Relaxed crystal structures

Sm3TaO7 (Cmcm), relaxed in HSE06:
{"group": "Cmcm", "cell": {"a": 7.55, "b": 10.703, "c": 7.599}, "sites": [["Sm", "4a", 0, 0, 0], ["Sm", "8g", 0.2328, 0.2677, 0.25], ["Ta", "4b", 0, 0.5, 0], ["O", "4c", 0, 0.1359, 0.25], ["O", "4c", 0, 0.44, 0.25], ["O", "4c", 0, 0.8706, 0.25], ["O", "16h", 0.1926, 0.377, 0.53]]}

Mg3Ta2O8 (C2/c), relaxed in HSE06:
{"group": "C2/c", "cell": {"a": 8.873, "b": 8.425, "c": 9.502, "beta": 115.24}, "sites": [["Mg", "4e", 0, 0.2432, 0.25], ["Mg", "8f", 0.1586, 0.4742, 0.996], ["Ta", "8f", 0.0803, 0.1419, 0.6262], ["O", "8f", 0.0352, 0.0998, 0.1042], ["O", "8f", 0.0545, 0.3613, 0.5811], ["O", "8f", 0.1486, 0.1396, 0.8533], ["O", "8f", 0.1979, 0.381, 0.3519]]}

BaTa2O6 (Pmma), relaxed in HSE06:
{"group": "Pmma", "cell": {"a": 10.49, "b": 3.912, "c": 6.19}, "sites": [["Ba", "2f", 0.25, 0.5, 0.687], ["Ta", "4i", 0.0758, 0, 0.2155], ["O", "2c", 0, 0, 0.5], ["O", "2e", 0.25, 0, 0.3356], ["O", "4i", 0.1075, 0, 0.8979], ["O", "4j", 0.0814, 0.5, 0.2211]]}

BaTa2O6 (Pmc21), relaxed in HSE06:
{"group": "Pmc2_1", "cell": {"a": 3.909, "b": 6.231, "c": 10.371}, "sites": [["Ba", "2a", 0, 0.1927, 0], ["Ta", "2b", 0.5, 0.2526, 0.3483], ["Ta", "2b", 0.5, 0.3141, 0.6989], ["O", "2a", 0, 0.2247, 0.3521], ["O", "2a", 0, 0.3246, 0.6968], ["O", "2b", 0.5, 0.0569, 0.8009], ["O", "2b", 0.5, 0.1658, 0.5351], ["O", "2b", 0.5, 0.3631, 0.1679], ["O", "2b", 0.5, 0.4429, 0.8866]]}
